Relaxed surfaces of C9Nb2Sc4F2KZr4 (R3m)

Miller indices refer to the conventional cell with roughly a = 3.3 Å, c = 91.0 Å. A slab's termination, or an adsorbate's site, needn't be the most stable one. Unless it was free, the lattice is the bulk crystal's, which may come from another functional.

A (0001) slab (18 C, 4 F, 2 K, 4 Nb, 8 Sc and 8 Zr atoms), relaxed in r2SCAN+rVV10 with the first 34 atoms held:
44
Lattice="3.2831 0 0 0 5.6864 0 0 0 45.877" pbc="T T F"
C 0 0 12.187
C 1.642 2.843 12.187
Zr 0 1.895 13.684
Zr 1.642 4.739 13.684
C 1.642 0.948 14.977
C 0 3.791 14.977
Zr 0 0 16.377
Zr 1.642 2.843 16.377
C 0 1.895 17.731
C 1.642 4.739 17.731
Zr 1.642 0.948 19.082
Zr 0 3.791 19.082
C 0 0 20.472
C 1.642 2.843 20.472
Zr 0 1.895 21.805
Zr 1.642 4.739 21.805
C 1.642 0.948 23.203
C 0 3.791 23.203
Nb 0 0 24.482
Nb 1.642 2.843 24.482
C 0 1.895 25.672
C 1.642 4.739 25.672
Sc 1.642 0.948 27.078
Sc 0 3.791 27.078
C 0 0 28.443
C 1.642 2.843 28.443
Nb 0 1.895 29.67
Nb 1.642 4.739 29.67
C 1.642 0.948 30.908
C 0 3.791 30.908
Sc 0 0 32.286
Sc 1.642 2.843 32.286
C 0 1.895 33.739
C 1.642 4.739 33.739
K 0 0.069 7.806
F 1.642 4.818 9.646
F 0 1.833 9.722
Sc 0 3.781 11.047
Sc 1.642 0.956 11.064
Sc 1.642 0.935 34.838
Sc 0 3.807 34.85
F 0 0.052 36.231
F 1.642 2.767 36.316
K 0 1.834 38.029

A (1 0 -1 22) slab (45 C, 10 F, 5 K, 10 Nb, 20 Sc and 20 Zr atoms), relaxed in r2SCAN+rVV10 with the first 22 atoms held:
110
Lattice="3.2831 0 0 0 36.7947 0 0 0 25.5782" pbc="T T F"
Sc 0 31.403 12.465
Zr 0 1.096 12.605
C 1.642 2.748 12.618
Zr 0 4.399 12.634
C 1.642 6.081 12.627
C 1.642 9.405 12.641
F 1.642 29.568 12.577
C 1.642 32.827 12.636
Zr 0 34.598 12.569
C 1.642 36.2 12.617
Zr 0 7.716 12.652
Nb 0 10.996 12.697
C 1.642 12.514 12.804
Sc 0 14.21 12.788
C 1.642 15.871 12.795
K 0 27.585 12.791
Nb 0 17.419 12.881
C 1.642 22.383 12.917
F 1.642 25.691 12.943
C 1.642 18.976 12.96
Sc 0 20.648 12.96
Sc 0 23.772 13.113
K 0 24.187 7.336
Sc 0 28.18 7.836
C 1.642 2.867 7.913
F 1.642 26.47 7.891
C 1.642 29.562 7.921
C 1.642 32.928 7.881
C 1.642 36.29 7.883
Zr 0 1.181 7.976
Zr 0 4.536 8.021
C 1.642 6.265 8.021
Zr 0 31.372 7.952
Zr 0 34.655 7.967
C 1.642 9.356 8.199
Sc 0 11.083 8.198
C 1.642 12.746 8.209
Nb 0 7.831 8.272
Sc 0 17.469 8.308
C 1.642 19.078 8.3
F 1.642 22.412 8.314
Nb 0 14.261 8.445
C 1.642 15.756 8.376
Sc 0 20.522 8.39
F 0 27.97 10.143
Sc 1.642 29.78 10.117
C 0 1.142 10.224
C 0 31.216 10.227
Zr 1.642 32.99 10.245
C 0 34.598 10.219
Zr 1.642 2.789 10.279
C 0 4.473 10.254
C 0 7.804 10.318
K 1.642 25.826 10.314
Zr 1.642 36.282 10.258
Zr 1.642 6.091 10.358
Nb 1.642 9.458 10.419
C 0 10.936 10.482
Sc 1.642 12.618 10.519
C 0 14.279 10.492
Nb 1.642 15.895 10.585
C 0 17.38 10.643
Sc 1.642 19.073 10.606
C 0 20.769 10.571
F 0 23.986 10.645
Sc 1.642 22.181 10.705
F 0 31.225 14.815
Sc 1.642 33.018 14.871
Zr 1.642 36.217 14.936
C 0 1.056 14.988
Zr 1.642 2.726 14.955
C 0 4.383 15.001
Zr 1.642 6.027 14.975
C 0 7.695 15.017
Zr 1.642 9.324 14.975
C 0 10.995 15.009
Nb 1.642 12.542 14.976
C 0 34.475 14.984
C 0 14.091 15.114
Sc 1.642 15.781 15.066
C 0 17.427 15.104
Nb 1.642 18.927 15.158
Sc 1.642 22.227 15.232
C 0 20.546 15.272
C 0 23.977 15.291
K 1.642 29.335 15.373
Sc 1.642 25.348 15.493
F 0 27.271 15.48
Zr 0 1.066 17.235
Nb 0 14.146 17.166
F 1.642 32.808 17.172
Sc 0 34.692 17.191
C 1.642 2.703 17.319
Zr 0 4.362 17.257
C 1.642 6.014 17.336
Zr 0 7.664 17.27
C 1.642 9.311 17.341
Zr 0 10.951 17.253
C 1.642 12.582 17.289
Nb 0 20.524 17.314
C 1.642 36.158 17.287
C 1.642 15.606 17.384
Sc 0 17.305 17.393
C 1.642 18.985 17.374
C 1.642 22.037 17.532
Sc 0 23.705 17.591
C 1.642 25.545 17.668
Sc 0 26.886 17.776
F 1.642 28.711 17.804
K 0 30.951 18.377
